Relaxed structures from a DFT study of the Ta adatom on Al/Ta-terminated D022 Al3Ta(112)

They can include metastable forms and reference structures, such as a clean host or a free molecule. Learned potentials proposed many of the starting structures, and made any amorphous part.

A slab (Al60Ta21), relaxed in r2SCAN with the first 32 atoms held:
81
Lattice="10.0868 5.4239 0 0 10.8478 0 0 0 24" pbc="T T F"
Al 1.732 1.356 6.5
Al 4.254 2.712 6.5
Al 1.732 4.068 6.5
Al 6.775 4.068 6.5
Ta 4.254 5.424 6.5
Ta 9.297 5.424 6.5
Al 1.732 6.78 6.5
Al 6.775 6.78 6.5
Al 4.254 8.136 6.5
Al 9.297 8.136 6.5
Al 1.732 9.492 6.5
Al 6.775 9.492 6.5
Ta 4.254 10.848 6.5
Ta 9.297 10.848 6.5
Al 6.775 12.204 6.5
Al 9.297 13.56 6.5
Ta 0.669 2.712 8.787
Al 3.19 4.068 8.787
Al 0.669 5.424 8.787
Al 5.712 5.424 8.787
Al 3.19 6.78 8.787
Al 8.234 6.78 8.787
Ta 0.669 8.136 8.787
Ta 5.712 8.136 8.787
Al 3.19 9.492 8.787
Al 8.234 9.492 8.787
Al 0.669 10.848 8.787
Al 5.712 10.848 8.787
Al 3.19 12.204 8.787
Al 8.234 12.204 8.787
Ta 5.712 13.56 8.787
Al 8.234 14.916 8.787
Al 2.094 2.713 11.096
Al 4.62 4.066 11.09
Ta 2.1 5.42 11.079
Ta 7.144 5.423 11.071
Al 4.624 6.776 11.087
Al 9.668 6.774 11.085
Al 2.103 8.134 11.092
Al 7.136 8.136 11.093
Al 4.629 9.497 11.094
Al 9.667 9.494 11.088
Ta 7.146 10.849 11.076
Ta 2.097 10.852 11.084
Al 4.623 12.202 11.097
Al 9.664 12.201 11.09
Al 7.134 13.557 11.098
Al 9.663 14.914 11.087
Al 1.036 1.333 13.381
Ta 3.538 2.713 13.4
Al 1.02 4.105 13.394
Al 6.039 4.059 13.377
Al 3.49 5.42 13.383
Al 8.531 5.4 13.357
Al 1.027 6.79 13.39
Al 6.057 6.776 13.391
Ta 3.56 8.132 13.385
Ta 8.598 8.131 13.39
Al 1.032 9.468 13.379
Al 6.071 9.488 13.416
Al 3.502 10.849 13.383
Al 8.527 10.866 13.378
Al 6.048 12.207 13.397
Ta 8.578 13.56 13.414
Ta 4.973 5.416 15.543
Ta 4.977 10.842 15.56
Ta 10.025 10.878 15.562
Ta 10.015 16.211 15.551
Ta 0.096 2.674 15.673
Al 7.491 4.127 15.684
Al 2.519 6.726 15.69
Al 7.541 6.748 15.685
Al 2.524 9.53 15.692
Al 7.523 12.14 15.705
Al 7.59 9.512 15.766
Al 2.544 12.145 15.832
Al 5.016 2.705 15.909
Al 2.517 4.099 15.872
Al 0.037 8.111 15.881
Al 5.021 8.132 15.888
Al 9.517 6.501 17.827

A slab (Al60Ta21), relaxed in r2SCAN with the first 32 atoms held:
81
Lattice="10.0868 5.4239 0 0 10.8478 0 0 0 24" pbc="T T F"
Al 1.732 1.356 6.5
Al 4.254 2.712 6.5
Al 1.732 4.068 6.5
Al 6.775 4.068 6.5
Ta 4.254 5.424 6.5
Ta 9.297 5.424 6.5
Al 1.732 6.78 6.5
Al 6.775 6.78 6.5
Al 4.254 8.136 6.5
Al 9.297 8.136 6.5
Al 1.732 9.492 6.5
Al 6.775 9.492 6.5
Ta 4.254 10.848 6.5
Ta 9.297 10.848 6.5
Al 6.775 12.204 6.5
Al 9.297 13.56 6.5
Ta 0.669 2.712 8.787
Al 3.19 4.068 8.787
Al 0.669 5.424 8.787
Al 5.712 5.424 8.787
Al 3.19 6.78 8.787
Al 8.234 6.78 8.787
Ta 0.669 8.136 8.787
Ta 5.712 8.136 8.787
Al 3.19 9.492 8.787
Al 8.234 9.492 8.787
Al 0.669 10.848 8.787
Al 5.712 10.848 8.787
Al 3.19 12.204 8.787
Al 8.234 12.204 8.787
Ta 5.712 13.56 8.787
Al 8.234 14.916 8.787
Al 2.094 2.711 11.096
Al 4.623 4.069 11.097
Ta 2.097 5.42 11.084
Ta 7.146 5.422 11.076
Al 4.629 6.775 11.094
Al 9.668 6.777 11.088
Al 2.103 8.138 11.093
Al 7.136 8.135 11.093
Al 4.624 9.496 11.087
Al 9.668 9.498 11.085
Ta 7.144 10.849 11.071
Ta 2.1 10.852 11.079
Al 4.62 12.206 11.09
Al 9.663 12.205 11.087
Al 7.134 13.562 11.098
Al 9.664 14.918 11.09
Al 1.02 1.319 13.394
Ta 3.538 2.711 13.4
Al 1.036 4.091 13.381
Al 6.047 4.064 13.397
Al 3.502 5.423 13.383
Al 8.527 5.406 13.377
Al 1.032 6.804 13.379
Al 6.071 6.783 13.416
Ta 3.561 8.14 13.385
Ta 8.598 8.141 13.389
Al 1.027 9.482 13.39
Al 6.057 9.496 13.391
Al 3.49 10.852 13.383
Al 8.532 10.871 13.357
Al 6.039 12.213 13.377
Ta 8.578 13.56 13.414
Ta 4.973 10.856 15.543
Ta 4.977 5.429 15.559
Ta 10.025 5.394 15.562
Ta 10.015 10.909 15.551
Ta 0.096 2.75 15.673
Al 7.523 4.132 15.705
Al 2.524 6.742 15.691
Al 2.519 9.547 15.69
Al 7.54 9.523 15.686
Al 7.49 12.145 15.685
Al 2.542 4.127 15.832
Al 7.59 6.759 15.766
Al 5.016 2.719 15.91
Al 5.02 8.14 15.888
Al 0.037 8.161 15.882
Al 2.517 12.173 15.871
Al 9.516 9.772 17.827

A slab (Al60Ta21), relaxed in r2SCAN with the first 32 atoms held:
81
Lattice="10.0868 5.4239 0 0 10.8478 0 0 0 24" pbc="T T F"
Al 1.732 1.356 6.5
Al 4.254 2.712 6.5
Al 1.732 4.068 6.5
Al 6.775 4.068 6.5
Ta 4.254 5.424 6.5
Ta 9.297 5.424 6.5
Al 1.732 6.78 6.5
Al 6.775 6.78 6.5
Al 4.254 8.136 6.5
Al 9.297 8.136 6.5
Al 1.732 9.492 6.5
Al 6.775 9.492 6.5
Ta 4.254 10.848 6.5
Ta 9.297 10.848 6.5
Al 6.775 12.204 6.5
Al 9.297 13.56 6.5
Ta 0.669 2.712 8.787
Al 3.19 4.068 8.787
Al 0.669 5.424 8.787
Al 5.712 5.424 8.787
Al 3.19 6.78 8.787
Al 8.234 6.78 8.787
Ta 0.669 8.136 8.787
Ta 5.712 8.136 8.787
Al 3.19 9.492 8.787
Al 8.234 9.492 8.787
Al 0.669 10.848 8.787
Al 5.712 10.848 8.787
Al 3.19 12.204 8.787
Al 8.234 12.204 8.787
Ta 5.712 13.56 8.787
Al 8.234 14.916 8.787
Al 2.094 2.711 11.096
Al 4.623 4.069 11.097
Ta 2.097 5.42 11.084
Ta 7.146 5.422 11.076
Al 4.629 6.775 11.094
Al 9.668 6.778 11.088
Al 2.103 8.138 11.092
Al 7.136 8.135 11.093
Al 4.624 9.496 11.087
Al 9.668 9.498 11.085
Ta 7.144 10.849 11.071
Ta 2.1 10.852 11.079
Al 4.62 12.206 11.09
Al 9.663 12.205 11.087
Al 7.134 13.562 11.098
Al 9.664 14.918 11.09
Al 1.02 1.319 13.394
Ta 3.538 2.711 13.4
Al 1.036 4.091 13.381
Al 6.048 4.064 13.397
Al 3.502 5.423 13.383
Al 8.527 5.406 13.378
Al 1.032 6.804 13.38
Al 6.071 6.783 13.416
Ta 3.56 8.14 13.385
Ta 8.598 8.141 13.39
Al 1.027 9.482 13.39
Al 6.057 9.496 13.391
Al 3.491 10.851 13.383
Al 8.531 10.871 13.357
Al 6.039 12.213 13.377
Ta 8.578 13.56 13.414
Ta 4.973 10.855 15.543
Ta 4.977 5.429 15.559
Ta 10.025 5.394 15.562
Ta 10.015 10.909 15.551
Ta 0.097 2.75 15.672
Al 7.523 4.132 15.705
Al 2.524 6.742 15.692
Al 2.519 9.546 15.69
Al 7.541 9.524 15.686
Al 7.491 12.145 15.684
Al 2.544 4.127 15.832
Al 7.59 6.759 15.765
Al 5.016 2.719 15.909
Al 5.021 8.14 15.888
Al 0.037 8.161 15.881
Al 2.517 12.172 15.871
Al 9.517 9.77 17.826

A slab (Al60Ta21), relaxed in r2SCAN with the first 32 atoms held:
81
Lattice="10.0868 5.4239 0 0 10.8478 0 0 0 24" pbc="T T F"
Al 1.732 1.356 6.5
Al 4.254 2.712 6.5
Al 1.732 4.068 6.5
Al 6.775 4.068 6.5
Ta 4.254 5.424 6.5
Ta 9.297 5.424 6.5
Al 1.732 6.78 6.5
Al 6.775 6.78 6.5
Al 4.254 8.136 6.5
Al 9.297 8.136 6.5
Al 1.732 9.492 6.5
Al 6.775 9.492 6.5
Ta 4.254 10.848 6.5
Ta 9.297 10.848 6.5
Al 6.775 12.204 6.5
Al 9.297 13.56 6.5
Ta 0.669 2.712 8.787
Al 3.19 4.068 8.787
Al 0.669 5.424 8.787
Al 5.712 5.424 8.787
Al 3.19 6.78 8.787
Al 8.234 6.78 8.787
Ta 0.669 8.136 8.787
Ta 5.712 8.136 8.787
Al 3.19 9.492 8.787
Al 8.234 9.492 8.787
Al 0.669 10.848 8.787
Al 5.712 10.848 8.787
Al 3.19 12.204 8.787
Al 8.234 12.204 8.787
Ta 5.712 13.56 8.787
Al 8.234 14.916 8.787
Al 2.084 2.715 11.105
Al 4.617 4.068 11.095
Ta 2.101 5.425 11.078
Ta 7.145 5.423 11.075
Al 4.623 6.778 11.088
Al 9.664 6.78 11.081
Al 2.106 8.137 11.096
Al 7.137 8.137 11.09
Al 4.627 9.497 11.088
Al 9.668 9.5 11.094
Ta 7.143 10.848 11.073
Ta 2.106 10.852 11.069
Al 4.627 12.188 11.091
Al 9.67 12.201 11.088
Al 7.134 13.559 11.094
Al 9.667 14.918 11.075
Al 1.009 1.353 13.379
Ta 3.527 2.699 13.423
Al 1.006 4.064 13.423
Al 6.075 4.076 13.403
Al 3.506 5.432 13.381
Al 8.558 5.427 13.369
Al 1.015 6.783 13.395
Al 6.065 6.788 13.385
Ta 3.549 8.142 13.416
Ta 8.576 8.14 13.38
Al 0.996 9.481 13.36
Al 6.064 9.487 13.386
Al 3.465 10.855 13.396
Al 8.544 10.853 13.378
Al 6.075 12.218 13.379
Ta 8.591 13.564 13.377
Ta 5.003 5.467 15.563
Ta 10.07 5.474 15.555
Al 2.444 9.547 15.628
Ta 4.912 10.861 15.587
Ta 10.014 10.869 15.573
Al 7.57 4.115 15.704
Al 2.534 4.181 15.735
Al 2.496 6.762 15.709
Al 7.523 6.763 15.681
Al 7.555 9.554 15.7
Al 7.559 12.178 15.717
Ta 2.488 1.431 15.771
Al 5.081 2.737 15.884
Al 5.013 8.157 15.943
Al 9.992 8.165 15.927
Al 10.032 13.572 15.892
Al 3.607 10.912 17.844

A slab (Al60Ta21), relaxed in r2SCAN with the first 32 atoms held:
81
Lattice="10.0868 5.4239 0 0 10.8478 0 0 0 24" pbc="T T F"
Al 1.732 1.356 6.5
Al 4.254 2.712 6.5
Al 1.732 4.068 6.5
Al 6.775 4.068 6.5
Ta 4.254 5.424 6.5
Ta 9.297 5.424 6.5
Al 1.732 6.78 6.5
Al 6.775 6.78 6.5
Al 4.254 8.136 6.5
Al 9.297 8.136 6.5
Al 1.732 9.492 6.5
Al 6.775 9.492 6.5
Ta 4.254 10.848 6.5
Ta 9.297 10.848 6.5
Al 6.775 12.204 6.5
Al 9.297 13.56 6.5
Ta 0.669 2.712 8.787
Al 3.19 4.068 8.787
Al 0.669 5.424 8.787
Al 5.712 5.424 8.787
Al 3.19 6.78 8.787
Al 8.234 6.78 8.787
Ta 0.669 8.136 8.787
Ta 5.712 8.136 8.787
Al 3.19 9.492 8.787
Al 8.234 9.492 8.787
Al 0.669 10.848 8.787
Al 5.712 10.848 8.787
Al 3.19 12.204 8.787
Al 8.234 12.204 8.787
Ta 5.712 13.56 8.787
Al 8.234 14.916 8.787
Al 2.091 2.715 11.107
Al 4.619 4.066 11.087
Ta 2.101 5.421 11.078
Ta 7.143 5.422 11.073
Al 4.624 6.775 11.083
Al 9.669 6.78 11.089
Al 2.104 8.133 11.086
Al 7.14 8.137 11.093
Al 4.627 9.494 11.082
Al 9.666 9.498 11.09
Ta 7.146 10.848 11.075
Ta 2.108 10.852 11.072
Al 4.631 12.187 11.087
Al 9.669 12.203 11.09
Al 7.136 13.559 11.1
Al 9.668 14.918 11.075
Al 1.031 1.365 13.392
Ta 3.529 2.677 13.444
Al 1.002 4.073 13.408
Al 6.065 4.071 13.395
Al 3.505 5.418 13.381
Al 8.565 5.435 13.358
Al 1.021 6.783 13.395
Al 6.06 6.782 13.38
Ta 3.551 8.128 13.389
Ta 8.572 8.142 13.396
Al 1.009 9.478 13.355
Al 6.058 9.501 13.383
Al 3.479 10.847 13.385
Al 8.549 10.861 13.376
Al 6.082 12.213 13.384
Ta 8.599 13.578 13.405
Ta 4.987 5.445 15.562
Ta 10.065 5.457 15.555
Al 2.527 9.517 15.578
Ta 4.938 10.885 15.583
Ta 10.012 10.881 15.569
Al 7.529 4.118 15.68
Al 2.496 4.165 15.719
Al 2.501 6.75 15.716
Al 7.511 6.749 15.672
Al 7.553 9.55 15.7
Al 7.561 12.19 15.708
Ta 2.53 1.4 15.816
Al 5.072 2.728 15.939
Al 5.05 8.131 15.872
Al 10.047 8.174 15.87
Al 10.075 13.575 15.945
Al 1.403 10.68 17.757

A slab (Al60Ta21), relaxed in r2SCAN with the first 32 atoms held:
81
Lattice="10.0868 5.4239 0 0 10.8478 0 0 0 24" pbc="T T F"
Al 1.732 1.356 6.5
Al 4.254 2.712 6.5
Al 1.732 4.068 6.5
Al 6.775 4.068 6.5
Ta 4.254 5.424 6.5
Ta 9.297 5.424 6.5
Al 1.732 6.78 6.5
Al 6.775 6.78 6.5
Al 4.254 8.136 6.5
Al 9.297 8.136 6.5
Al 1.732 9.492 6.5
Al 6.775 9.492 6.5
Ta 4.254 10.848 6.5
Ta 9.297 10.848 6.5
Al 6.775 12.204 6.5
Al 9.297 13.56 6.5
Ta 0.669 2.712 8.787
Al 3.19 4.068 8.787
Al 0.669 5.424 8.787
Al 5.712 5.424 8.787
Al 3.19 6.78 8.787
Al 8.234 6.78 8.787
Ta 0.669 8.136 8.787
Ta 5.712 8.136 8.787
Al 3.19 9.492 8.787
Al 8.234 9.492 8.787
Al 0.669 10.848 8.787
Al 5.712 10.848 8.787
Al 3.19 12.204 8.787
Al 8.234 12.204 8.787
Ta 5.712 13.56 8.787
Al 8.234 14.916 8.787
Al 2.096 2.707 11.086
Al 4.633 4.068 11.08
Ta 2.105 5.424 11.069
Ta 7.152 5.426 11.085
Al 4.631 6.777 11.089
Al 9.672 6.78 11.102
Al 2.099 8.142 11.102
Al 7.142 8.133 11.11
Al 4.62 9.491 11.083
Al 9.661 9.498 11.078
Ta 2.097 10.85 11.08
Ta 7.135 10.845 11.054
Al 4.624 12.197 11.079
Al 9.665 12.202 11.084
Al 7.144 13.561 11.103
Al 9.671 14.921 11.098
Al 1.033 4.063 13.328
Al 3.546 5.416 13.345
Al 8.514 10.86 13.324
Al 1.017 1.363 13.43
Ta 3.553 2.7 13.372
Al 6.073 4.069 13.393
Al 8.561 5.44 13.397
Al 1.031 6.8 13.371
Al 6.072 6.783 13.407
Ta 3.537 8.116 13.418
Ta 8.595 8.169 13.448
Al 1.011 9.495 13.418
Al 6.04 9.49 13.376
Al 3.489 10.834 13.378
Al 6.051 12.2 13.375
Ta 8.593 13.556 13.426
Ta 4.96 10.841 15.548
Ta 9.973 10.844 15.485
Al 2.619 3.993 15.57
Ta 4.979 5.426 15.564
Ta 10.013 5.423 15.603
Al 7.545 4.131 15.721
Al 2.499 6.702 15.71
Al 7.534 6.73 15.72
Al 2.488 9.523 15.726
Al 7.457 9.554 15.669
Al 2.509 12.136 15.736
Al 7.482 12.153 15.687
Al 5.015 8.139 15.905
Al 5.077 13.54 15.862
Al 10.081 8.153 16.03
Al 10.025 13.564 15.975
Ta 1.213 4.984 17.48

A slab (Al60Ta21), relaxed in r2SCAN with the first 32 atoms held:
81
Lattice="10.0868 5.4239 0 0 10.8478 0 0 0 24" pbc="T T F"
Al 1.732 1.356 6.5
Al 4.254 2.712 6.5
Al 1.732 4.068 6.5
Al 6.775 4.068 6.5
Ta 4.254 5.424 6.5
Ta 9.297 5.424 6.5
Al 1.732 6.78 6.5
Al 6.775 6.78 6.5
Al 4.254 8.136 6.5
Al 9.297 8.136 6.5
Al 1.732 9.492 6.5
Al 6.775 9.492 6.5
Ta 4.254 10.848 6.5
Ta 9.297 10.848 6.5
Al 6.775 12.204 6.5
Al 9.297 13.56 6.5
Ta 0.669 2.712 8.787
Al 3.19 4.068 8.787
Al 0.669 5.424 8.787
Al 5.712 5.424 8.787
Al 3.19 6.78 8.787
Al 8.234 6.78 8.787
Ta 0.669 8.136 8.787
Ta 5.712 8.136 8.787
Al 3.19 9.492 8.787
Al 8.234 9.492 8.787
Al 0.669 10.848 8.787
Al 5.712 10.848 8.787
Al 3.19 12.204 8.787
Al 8.234 12.204 8.787
Ta 5.712 13.56 8.787
Al 8.234 14.916 8.787
Al 2.097 2.712 11.109
Al 4.62 4.074 11.085
Ta 2.095 5.423 11.064
Ta 7.141 5.424 11.076
Al 4.623 6.774 11.086
Al 9.672 6.775 11.093
Al 2.099 8.136 11.103
Al 7.141 8.14 11.087
Al 4.623 9.496 11.096
Al 9.666 9.494 11.088
Ta 2.106 10.848 11.083
Ta 7.141 10.848 11.073
Al 4.622 12.201 11.097
Al 9.659 12.201 11.079
Al 7.14 13.556 11.085
Al 9.673 14.921 11.093
Al 3.477 5.429 13.333
Al 1.015 1.359 13.407
Ta 3.542 2.731 13.428
Al 6.084 4.026 13.363
Al 1 4.067 13.406
Al 8.531 5.424 13.38
Al 0.985 6.773 13.373
Al 6.084 6.833 13.375
Ta 3.548 8.128 13.411
Ta 8.586 8.138 13.373
Al 1.014 9.481 13.41
Al 6.053 9.496 13.408
Al 8.531 10.844 13.374
Al 3.498 10.851 13.398
Al 6.052 12.198 13.406
Ta 8.579 13.556 13.371
Ta 4.959 5.419 15.487
Ta 10.005 5.422 15.567
Ta 4.968 10.831 15.6
Ta 9.991 10.847 15.565
Al 2.438 4.104 15.739
Al 7.556 4.113 15.698
Al 7.553 6.73 15.698
Al 2.371 6.83 15.652
Al 2.489 9.542 15.737
Al 7.515 9.514 15.707
Al 7.528 12.143 15.706
Al 2.491 12.16 15.725
Al 5.024 2.713 15.93
Al 9.993 8.123 15.911
Al 9.959 13.57 15.915
Al 4.92 8.094 16.035
Ta 3.76 5.707 17.562

A slab (Al60Ta21), relaxed in r2SCAN with the first 32 atoms held:
81
Lattice="10.0868 5.4239 0 0 10.8478 0 0 0 24" pbc="T T F"
Al 1.732 1.356 6.5
Al 4.254 2.712 6.5
Al 1.732 4.068 6.5
Al 6.775 4.068 6.5
Ta 4.254 5.424 6.5
Ta 9.297 5.424 6.5
Al 1.732 6.78 6.5
Al 6.775 6.78 6.5
Al 4.254 8.136 6.5
Al 9.297 8.136 6.5
Al 1.732 9.492 6.5
Al 6.775 9.492 6.5
Ta 4.254 10.848 6.5
Ta 9.297 10.848 6.5
Al 6.775 12.204 6.5
Al 9.297 13.56 6.5
Ta 0.669 2.712 8.787
Al 3.19 4.068 8.787
Al 0.669 5.424 8.787
Al 5.712 5.424 8.787
Al 3.19 6.78 8.787
Al 8.234 6.78 8.787
Ta 0.669 8.136 8.787
Ta 5.712 8.136 8.787
Al 3.19 9.492 8.787
Al 8.234 9.492 8.787
Al 0.669 10.848 8.787
Al 5.712 10.848 8.787
Al 3.19 12.204 8.787
Al 8.234 12.204 8.787
Ta 5.712 13.56 8.787
Al 8.234 14.916 8.787
Al 2.083 2.712 11.121
Al 4.599 4.061 11.053
Ta 2.104 5.423 11.081
Ta 7.153 5.43 11.073
Al 4.62 6.773 11.108
Al 9.672 6.778 11.09
Al 2.104 8.136 11.097
Al 7.133 8.136 11.111
Al 4.62 9.499 11.108
Al 9.672 9.494 11.09
Ta 2.104 10.849 11.081
Ta 7.153 10.842 11.073
Al 4.599 12.211 11.053
Al 9.675 12.201 11.099
Al 7.175 13.56 11.059
Al 9.675 14.919 11.099
Al 6.074 4.198 13.206
Al 6.074 12.073 13.206
Al 1.022 1.367 13.398
Ta 3.599 2.712 13.432
Al 1.022 4.057 13.398
Al 3.482 5.427 13.419
Al 8.559 5.433 13.39
Al 1.014 6.781 13.402
Al 6.042 6.811 13.447
Ta 3.531 8.136 13.403
Ta 8.57 8.136 13.4
Al 1.014 9.49 13.402
Al 6.042 9.461 13.447
Al 3.482 10.845 13.419
Al 8.559 10.838 13.39
Ta 8.555 13.56 13.432
Al 5.892 13.559 15.124
Ta 4.963 5.173 15.625
Ta 10.048 5.448 15.559
Ta 10.048 10.824 15.559
Ta 4.963 11.098 15.624
Al 2.378 1.36 15.747
Al 2.378 4.064 15.747
Al 2.534 6.727 15.732
Al 7.527 6.746 15.739
Al 2.534 9.545 15.732
Al 7.527 9.526 15.739
Al 7.76 4.192 15.909
Al 0.056 8.136 15.91
Al 5.009 8.136 15.912
Al 9.951 8.136 15.947
Al 7.76 12.08 15.909
Ta 4.302 2.713 17.005
